Relaxed structures from a DFT study of gaseous GeH3(iBu); name: isobutylgermane

They can include metastable forms and fragments. An ion may have rearranged or come apart. Learned potentials proposed many of the starting structures.

The neutral form of GeH3(iBu) (4 C, 1 Ge and 12 H atoms, singlet), relaxed in ωB97X-D3(BJ):
17
pbc="F F F"
Ge 0.959 -1.737 -1.246
H 1.52 -3.138 -0.937
H -0.139 -1.887 -2.314
H 2.092 -0.871 -1.83
C -0.898 1.005 -0.79
C 0.088 0.609 0.313
C -0.357 1.171 1.667
C 0.276 -0.914 0.392
H -1.883 0.537 -0.619
H -0.55 0.692 -1.787
H -1.045 2.097 -0.818
H 1.068 1.058 0.066
H -1.34 0.76 1.955
H -0.45 2.269 1.634
H 0.36 0.915 2.463
H 0.981 -1.165 1.202
H -0.681 -1.401 0.65

The cation of GeH3(iBu) (4 C, 1 Ge and 12 H atoms, charge +1, doublet), relaxed in ωB97X-D3(BJ):
17
pbc="F F F"
Ge 0.253 -2.173 -0.315
H 1.205 -3.161 0.346
H -1.173 -2.122 0.214
H 0.452 -1.918 -1.802
C -0.035 1.131 -1.259
C 0.143 0.801 0.223
C -1.147 0.858 1.038
C 1.067 -0.311 0.54
H -0.753 0.434 -1.724
H 0.914 1.083 -1.814
H -0.451 2.142 -1.375
H 0.828 1.602 0.646
H -0.976 0.631 2.1
H -1.594 1.86 0.969
H -1.889 0.146 0.641
H 2.017 -0.366 -0.017
H 1.137 -0.636 1.59
